Relaxed structures: amorphous Sn28Ga26In26Ge20 oxide

A learned potential made each cell by melting and quenching, and DFT then relaxed it at 0 K.

A cell of the glass, with its volume free (Ga9Ge7In9O61Sn10), relaxed in r2SCAN+rVV10:
96
Lattice="10.6961 0 0 0 10.6961 0 0 0 10.6961" pbc="T T T"
O 9.178 5.188 0.031
O 3.009 3.68 0.065
O 1.042 6.11 0.261
O 6.073 4.371 0.427
Sn 9.667 1.064 0.599
Ge 2.34 7.3 0.623
Ga 4.309 4.782 0.683
O 0.583 2.197 0.973
Ge 10.148 6.213 1.071
O 6.321 7.06 1.073
O 9.351 7.723 1.119
O 6.189 0.368 1.277
Ga 6.2 8.95 1.306
Ga 2.469 2.433 1.377
In 6.62 2.628 1.516
O 4.383 2.216 1.779
O 8.722 2.339 1.759
O 2.522 0.545 1.909
O 4.464 9.271 2.005
O 10.297 10.313 1.99
Ge 4.385 0.417 2.052
O 1.99 7.577 2.296
O 4.428 5.289 2.493
Ga 9.178 8.89 2.497
Ge 5.997 6.187 2.605
In 10.459 3.294 2.684
O 1.888 3.655 2.657
O 10.286 5.457 2.691
O 7.391 9.17 2.741
Ga 1.089 0.155 3.01
O 7.441 5.385 3.039
O 6.488 2.762 3.579
O 5.461 7.394 3.738
In 3.408 7.975 3.687
O 4.627 0.392 3.817
O 0.361 1.603 3.847
In 2.916 4.593 4.081
O 9.802 8.097 4.061
O 9.299 3.49 4.531
In 6.108 9.24 4.47
O 1.546 9.766 4.497
Sn 10.165 6.121 4.648
In 7.332 4.298 4.813
Sn 5.412 1.833 4.982
O 3.071 6.412 5.051
O 4.272 3.538 5.226
O 0.958 4.924 5.25
O 9.205 10.621 5.281
O 4.14 8.949 5.37
O 6.628 0.269 5.452
Sn 9.847 1.836 5.452
Sn 10.51 9.202 5.705
O 8.566 5.842 5.762
O 0.336 7.349 6.103
Sn 2.888 10.207 6.125
O 6.784 2.788 6.211
O 5.995 5.449 6.163
O 7.012 8.483 6.296
O 3.872 1.222 6.358
O 0.784 1.843 6.579
Sn 1.901 6.172 6.712
Ga 7.587 10.223 6.829
Ga 4.727 4.323 6.889
Sn 7.25 6.682 7.131
O 1.129 9.868 7.092
O 9.073 1.855 7.423
O 3.09 4.792 7.604
O 9.126 9.48 7.585
O 2.75 7.601 7.868
O 6.645 0.449 8.198
Ge 0.191 1.93 8.237
Sn 7.224 2.543 8.164
O 5.125 3.023 8.221
O 0.592 5.612 8.198
O 3.416 10.081 8.163
Sn 3.811 1.444 8.405
O 7.819 4.423 8.453
O 8.577 6.807 8.65
O 5.855 6.658 8.651
Ga 1.792 8.988 8.692
O 1.995 2.111 8.831
Ga 9.584 5.115 8.785
O 10.473 3.383 9.157
In 4.445 8.048 9.167
Ge 9.62 9.608 9.249
In 1.784 4.28 9.27
O 10.491 0.577 9.407
O 0.221 8.545 9.549
Ge 6.317 0.323 10.053
O 4.634 0.927 10.083
O 7.336 1.883 10.146
O 6.029 9.213 10.117
In 7.182 5.892 10.157
O 2.724 8.735 10.359
O 8.506 10.17 10.521
O 3.737 6.41 10.651

A cell of the glass, with its volume free (Ga10Ge7In10O64Sn10), relaxed in r2SCAN+rVV10:
101
Lattice="10.9512 0 0 0 10.9512 0 0 0 10.9512" pbc="T T T"
O 2.913 6.37 0.068
Sn 5.374 2.621 0.151
O 1.712 3.116 0.181
O 4.01 9 0.174
O 6.938 9.207 0.209
O 1.367 9.093 0.403
In 10.943 1.39 0.731
O 0.027 5.548 0.717
O 9.734 10.59 0.674
O 9.175 2.592 0.875
O 4.809 0.699 1.022
O 6.69 4.037 1.064
O 5.326 6.549 1.192
O 9.712 8.024 1.282
O 4.164 3.046 1.726
In 8.346 9.582 1.828
In 2.578 8.38 1.86
Sn 3.078 1.211 1.977
Ga 8.402 3.791 1.971
Ge 10.42 6.596 2.112
O 8.906 5.565 2.188
O 1.085 1.227 2.382
Ge 5.618 7.294 2.726
O 1.054 7.232 2.759
O 6.872 8.496 2.866
O 2.834 10.279 2.906
In 5.541 4.091 3.112
O 4.043 7.878 3.255
O 7.644 3.739 3.612
O 6.133 5.98 3.756
O 8.26 10.372 3.794
O 2.843 1.735 4.021
O 10.031 6.773 3.993
O 0.128 9.555 4.093
Sn 1.433 0.155 4.228
O 3.76 4.763 4.31
In 8.197 5.745 4.366
O 5.122 2.618 4.479
Ge 0.348 7.895 4.606
Ge 7.081 9.287 4.671
O 5.479 9.942 4.682
Ga 3.916 9.005 4.893
Ge 3.357 3.105 5.01
O 0.191 1.37 5.078
O 2.004 7.642 5.225
In 9.306 0.58 5.295
O 7.518 7.668 5.271
O 1.877 3.998 5.627
O 7.89 2.036 5.741
O 2.728 10.278 5.711
Sn 3.136 6.01 5.843
Ga 6.041 2.11 5.93
O 4.483 7.562 5.963
O 7.823 5.164 6.347
O 7.811 9.995 6.315
O 10.509 7.948 6.37
O 3.756 2.545 6.691
O 5.57 0.591 6.843
In 6.265 6.634 6.772
O 10.185 3.271 6.951
O 10.118 10.582 7.012
In 3.547 0.493 7.236
O 4.56 5.339 7.165
Ga 9.099 8.885 7.224
Sn 8.236 3.404 7.298
O 1.667 5.929 7.263
Sn 0.996 3.976 7.407
O 6.212 3.209 7.453
Ga 7.092 0.121 7.705
In 1.054 7.842 7.815
O 7.773 7.579 7.912
Ga 4.534 3.738 8.146
O 1.632 1.563 8.183
Ga 10.906 0.581 8.316
O 8.22 1.454 8.271
O 2.597 3.915 8.822
O 2.787 8.282 8.776
O 6.359 9.76 8.803
O 0.716 9.944 9.039
O 3.874 10.637 9.105
O 0.207 4.568 9.186
O 8.943 9.273 9.218
O 8.268 4.005 9.38
O 5.678 7.149 9.426
O 4.185 2.143 9.493
O 10.799 7.304 9.47
Ge 7.355 8.346 9.518
O 10.333 1.611 9.722
Ge 2.408 2.176 9.734
O 5.188 4.331 9.914
In 9.585 5.635 9.898
Ga 8.51 2.134 10.031
Ga 3.927 7.49 9.954
Ga 2.412 9.865 9.975
O 6.8 1.347 10.528
Sn 1.63 5.016 10.518
O 7.978 6.784 10.505
Sn 5.416 10.433 10.494
Sn 10.492 9.008 10.554
Sn 6.367 5.659 10.727
O 2.167 0.733 10.876

A cell of the glass, with its volume free (Ga9Ge8In9O63Sn10), relaxed in r2SCAN+rVV10:
99
Lattice="10.6067 0 0 0 10.6067 0 0 0 10.6067" pbc="T T T"
Sn 9.297 3.887 0.053
O 0.582 4.772 0.143
O 0.859 0.006 0.381
O 10.525 7.81 0.413
Sn 4.492 5.955 0.699
O 6.576 6.169 0.741
O 8.179 0.496 0.99
Ge 4.793 8.972 1.002
O 7.597 3.374 1.076
O 3.637 10.317 1.109
O 10.531 2.804 1.293
Ge 1.482 3.959 1.454
O 2.639 5.506 1.501
Ga 6.851 1.739 1.581
In 10.141 0.899 1.802
O 8.938 5.3 1.801
O 8.378 8.124 1.794
O 5.238 4.509 1.935
Ga 7.075 4.973 2.096
O 4.745 7.566 2.147
Ge 10.383 8.167 2.092
O 2.628 2.844 2.223
O 5.925 9.992 2.384
O 1.605 8.574 2.628
Ga 4.334 3.277 2.839
O 5.575 1.918 2.928
O 9.913 9.68 2.908
Sn 7.826 9.739 2.999
O 0.817 4.399 3.131
O 0.056 6.765 3.066
O 8.372 1.166 3.293
Ge 9.831 5.192 3.306
In 2.195 6.632 3.259
O 2.958 0.726 3.783
O 0.419 1.202 3.802
O 6.772 5.62 3.923
Sn 4.88 0.274 4.037
O 8.635 3.808 4.025
In 1.497 9.918 4.219
In 1.982 2.581 4.333
O 3.945 6.186 4.255
Sn 5.582 7.376 4.319
O 7.539 8.241 4.367
O 4.465 9.007 4.548
O 3.813 3.517 4.572
Sn 9.466 2.096 4.718
O 9.361 5.915 4.915
O 6.751 0.144 4.968
O 1.726 6.136 5.347
Ge 7.727 4.88 5.368
O 0.396 3.244 5.482
O 0.006 8.868 5.456
O 4.591 1.335 5.84
Sn 8.876 7.833 5.927
O 6.645 3.528 5.985
Ge 3.425 6.176 6.058
Ga 4.808 3.233 6.176
O 2.293 10.021 6.238
O 5.117 6.906 6.299
In 0.229 5.112 6.419
O 7.51 6.346 6.46
O 9.22 1.523 6.577
Ge 6.713 10.365 6.671
O 8.826 4.323 6.921
O 3.722 4.631 6.915
O 7.916 9.176 7.037
Sn 1.168 8.628 7.158
O 10.22 7.092 7.328
O 2.882 7.407 7.304
Sn 3.502 0.623 7.367
O 1.848 1.971 7.46
O 5.19 9.842 7.483
Ga 8.043 2.716 7.617
Ga 0.084 1.495 7.839
O 7.04 1.08 7.872
O 4.469 2.432 8.078
O 1.153 4.885 8.226
Ga 7.631 5.572 8.195
In 4.819 7.877 8.221
O 0.139 10.304 8.154
In 2.7 3.621 8.631
O 7.018 3.861 8.781
O 6.674 7.023 8.863
O 9.461 2.486 9.054
O 1.294 8.234 9.098
O 3.082 10.341 9.075
In 0.444 6.4 9.439
Ga 5.495 3.094 9.535
O 8.922 5.727 9.641
In 7.305 0.115 9.716
O 8.736 9.143 9.671
Ga 10.603 9.386 9.806
O 4.304 4.511 9.874
O 2.431 2.268 10.322
O 4.105 7.682 10.282
Ge 2.565 0.534 10.545
O 5.915 1.594 10.52
Sn 7.722 7.598 10.532
O 6.215 9.112 10.524

A cell of the glass, with its volume free (Ga10Ge7In10O64Sn10), relaxed in r2SCAN+rVV10:
101
Lattice="10.7819 0 0 0 10.7819 0 0 0 10.7819" pbc="T T T"
O 3.569 2.481 0.08
Sn 7.882 6.029 0.321
In 7.052 0.922 0.506
O 1.053 9.228 0.739
Sn 10.433 2.931 0.826
O 6.114 6.977 0.902
O 4.359 4.831 1.062
Ga 2.508 5.146 1.213
O 8.995 7.378 1.191
In 9.641 9.618 1.216
O 7.586 9.93 1.362
O 4.9 9.296 1.645
Ga 3.603 1.645 1.723
O 5.471 1.861 1.711
Ga 0.023 7.082 1.673
Sn 2.889 8.872 1.812
O 1.277 3.819 1.854
O 7.317 4.861 1.94
O 2.689 0.097 1.999
O 10.327 0.899 1.978
O 1.928 6.789 1.954
Sn 5.54 5.733 2.527
O 9.641 3.369 2.635
O 7.749 1.465 2.685
O 10.598 8.602 2.808
O 10.353 5.784 2.866
In 6.404 9.926 3.052
O 4.135 6.904 3.162
Ge 9.388 1.697 3.285
Ga 6.291 2.523 3.307
O 2.838 2.127 3.403
O 5.077 3.98 3.597
Ga 0.511 4.344 3.559
In 8.555 5.181 3.725
O 2.519 8.915 3.761
In 1.938 0.273 3.991
O 6.761 6.347 4.117
O 8.092 8.968 4.124
O 2.235 4.952 4.195
O 5.662 0.941 4.284
Ga 3.448 3.541 4.346
Sn 2.575 6.984 4.378
O 7.515 3.453 4.516
O 10.426 1.965 4.67
Sn 10.072 8.593 4.721
O 5.665 8.883 4.722
O 0.217 10.345 4.823
O 10.249 4.477 5.133
Ge 7.147 7.792 5.108
O 8.982 6.902 5.226
O 8.189 0.649 5.26
O 0.81 7.245 5.355
Ge 6.565 0.825 5.803
O 2.959 10.668 5.865
O 3.693 7.64 5.991
Ga 4.388 9.416 5.993
O 3.543 3.044 6.089
Ga 10.38 5.968 6.126
Sn 9.959 0.704 6.216
Ga 6.976 3.788 6.201
O 5.576 5 6.594
O 9.632 9.421 6.683
O 6.297 2.195 6.895
O 7.105 7.754 6.873
O 5.758 10.467 6.876
Ge 4.026 4.331 7.117
O 2.93 5.645 7.227
O 0.842 0.913 7.338
O 8.046 4.534 7.485
Ge 2.285 10.622 7.591
Ge 3.402 7.344 7.765
O 9.068 1.516 7.886
O 10.086 6.475 7.867
O 3.577 9.274 7.856
In 6.614 6.102 8.114
O 0.896 3.823 8.164
In 8.926 8.36 8.277
In 5.217 0.878 8.542
O 3.164 1.148 8.481
O 1.835 7.302 8.588
O 4.179 3.68 8.75
O 4.862 7.146 8.826
O 1.246 9.862 8.925
In 8.207 3.164 9.045
In 10.412 0.602 9.243
Sn 0.501 5.519 9.177
Sn 2.289 2.895 9.314
O 7.632 7.296 9.496
O 6.277 2.203 9.778
O 6.707 4.724 9.94
O 9.388 9.72 9.857
O 5.913 10.228 9.895
Ge 1.52 8.431 9.985
O 0.835 1.919 10.339
O 2.049 4.788 10.257
O 9.669 4.57 10.385
Ga 5.121 3.656 10.488
O 0.36 7.064 10.487
O 8.889 1.932 10.637
Sn 5.354 8.444 10.553
O 3.264 8.318 10.656

A cell of the glass, with its volume free (Ga9Ge7In9O63Sn11), relaxed in r2SCAN+rVV10:
99
Lattice="10.8314 0 0 0 10.8314 0 0 0 10.8314" pbc="T T T"
Ga 10.627 8.533 0.02
In 5.651 7.372 0.283
O 10.548 1.789 0.415
O 7.69 6.827 0.38
O 3.118 4.641 0.536
O 3.739 8.079 0.587
Sn 2.819 9.972 0.728
O 7.214 0.848 0.773
O 4.675 2.322 0.757
Ge 7.935 5.172 1.036
Ga 6.272 10.182 1.13
Sn 4.837 4.286 1.42
O 10.579 7.481 1.446
O 0.31 4.016 1.513
O 4.527 10.573 1.661
O 1.917 0.893 1.947
O 6.826 4.047 1.866
O 6.434 8.567 1.999
O 4.969 6.266 2.331
Ga 3.22 7.472 2.306
O 2.026 9.048 2.333
Ga 7.953 1.086 2.405
Sn 0.305 2.184 2.41
Sn 0.071 5.848 2.393
O 8.886 5.373 2.535
O 8.908 10.337 2.528
O 2.089 6.059 2.618
In 4.402 1.357 2.946
O 9.13 2.406 2.913
O 3.921 3.357 2.99
Ga 1.585 10.488 3.43
O 6.456 1.079 3.594
Sn 6.021 7.734 3.734
In 7.931 3.834 3.85
O 4.036 8.111 3.906
O 0.345 0.891 4.038
Ge 9.2 9.53 3.994
In 2.966 4.807 4.056
O 1.126 3.698 4.173
O 8.234 8.057 4.191
O 0.088 9.12 4.207
O 3.217 0.139 4.292
O 10.572 6.497 4.264
O 6.021 4.167 4.446
O 2.244 6.594 5.175
Ge 0.791 7.675 5.173
O 5.815 9.421 5.159
O 6.472 6.752 5.441
O 8.821 10.557 5.419
O 8.733 4.768 5.501
Sn 3.723 9.451 5.487
In 6.777 0.5 5.673
Sn 8.767 6.691 5.661
Ge 0.832 3.397 5.894
O 3.98 4.616 5.942
O 1.765 9.051 5.945
O 7.321 2.459 6.04
Ge 5.675 3.543 6.017
In 10.66 0.613 6.102
O 4.801 1.97 6.132
O 10.099 2.639 6.091
O 1.744 1.975 6.411
O 10.541 7.341 6.564
O 4.214 7.906 6.842
O 1.257 4.79 6.91
Sn 3.115 6.175 6.918
Sn 6.202 8.152 6.971
Ga 3.348 1.597 7.196
O 8.138 7.866 7.233
O 3.383 10.568 7.242
In 8.594 3.439 7.397
O 6.232 10.105 7.485
O 6.373 4.233 7.564
O 9.176 5.389 7.964
O 0.236 10.766 8.018
O 1.89 7.226 8.147
Sn 0.229 6.067 8.216
In 1.851 9.406 8.205
O 8.222 0.594 8.534
O 3.738 5.329 8.61
Ga 5.547 5.208 8.839
O 6.124 7.018 8.765
O 3.3 2.62 8.908
O 9.901 2.6 8.893
O 5.71 1.415 9.076
Ge 6.704 10.79 9.057
In 8.267 6.874 9.179
O 10.225 7.399 9.434
Sn 9.91 0.668 9.593
O 0.848 4.675 9.611
Ga 2.642 4.286 9.706
O 3.34 0.178 9.965
Ge 4.291 1.628 10.063
O 6.258 9.501 10.195
O 1.401 9.318 10.271
Ga 10.391 3.556 10.498
O 8.823 4.525 10.536
O 5.787 5.161 10.63
O 9.45 9.876 10.566

A cell of the glass, with its volume free (Ga10Ge7In10O64Sn10), relaxed in r2SCAN+rVV10:
101
Lattice="10.7913 0 0 0 10.7913 0 0 0 10.7913" pbc="T T T"
O 7.659 6.081 0.369
Ga 3.178 9.082 0.482
O 0.858 0.875 0.666
O 8.228 2.713 0.822
O 2.07 3.237 0.831
In 6.787 4.226 0.828
O 4.875 5.171 0.775
O 8.825 10.733 0.826
O 1.297 6.02 1.039
Sn 5.417 0.901 1.153
O 4.104 7.543 1.177
Sn 10.627 9.895 1.214
O 1.557 8.955 1.303
Sn 3.707 3.911 1.793
O 9.903 8.06 1.789
O 4.023 10.438 1.848
O 5.466 2.819 1.895
Ge 1.484 1.976 1.999
Sn 8.472 1.374 2.25
Ge 0.366 6.829 2.231
In 8.154 6.925 2.225
O 6.514 8.146 2.62
O 6.786 0.29 2.713
O 9.793 5.679 2.709
O 0.059 2.556 2.87
O 6.588 5.379 2.873
Sn 4.897 6.947 2.933
O 9.804 0.134 3.07
O 1.592 0.382 3.098
O 2.953 2.511 3.057
O 3.687 5.337 3.274
O 7.948 2.94 3.506
O 1.148 7.243 3.715
Sn 3.344 10.463 3.74
O 3.836 8.524 3.808
Ga 6.983 9.524 3.825
In 9.823 4.052 4.002
Ge 6.856 4.183 4.196
Ga 0.181 0.94 4.335
O 8.474 8.605 4.419
O 4.773 0.885 4.719
O 5.204 6.931 5.039
In 3.616 2.489 5.073
O 5.368 3.863 5.054
O 8.142 4.925 5.124
O 10.066 2.325 5.3
Ga 0.766 6.782 5.415
O 5.858 9.486 5.37
O 1.784 1.443 5.534
O 0.005 10.221 5.534
In 3.886 5.462 5.581
Ge 4.362 8.481 5.628
O 8.011 0.09 5.684
O 0.047 5.048 5.655
O 3.015 9.832 5.697
Ge 9.215 9.367 5.83
O 2.647 3.908 6.139
Ga 6.117 0.47 6.162
O 2.46 6.949 6.173
O 10.108 7.592 6.314
O 6.866 2.239 6.639
In 0.674 3.218 6.682
In 8.902 1.603 6.922
Sn 1.581 10.741 6.913
In 9.069 5.56 6.965
O 4.283 8.195 7.406
O 4.608 5.041 7.529
O 9.091 9.511 7.616
O 0.203 1.228 7.725
O 9.39 3.594 7.748
Sn 6.227 3.829 7.717
O 7.127 5.649 7.697
O 1.34 9.043 7.907
O 5.425 10.726 7.856
Ga 2.508 7.553 8.014
O 4.594 2.525 8.156
Ga 3.361 3.944 8.322
Sn 10.387 8.13 8.448
O 2.64 0.763 8.486
O 1.601 3.528 8.531
O 0.923 6.525 8.482
Ga 5.333 8.855 8.838
O 9.162 6.626 8.868
O 8.677 1.267 8.972
Ge 4.365 0.848 9.063
O 7.154 8.679 9.279
Ga 7.342 6.677 9.39
O 7.038 3.679 9.549
O 5.448 6.98 9.527
In 1.012 1.812 9.61
Ga 8.797 2.998 9.69
Sn 8.195 10.318 9.745
O 3.088 5.086 9.817
O 2.936 7.699 9.83
O 4.242 9.908 9.945
In 0.914 5.069 10.043
O 10.083 9.365 10.019
O 10.48 3.396 10.312
O 6.481 0.44 10.377
Ge 4.071 6.435 10.48
O 4.11 1.693 10.615
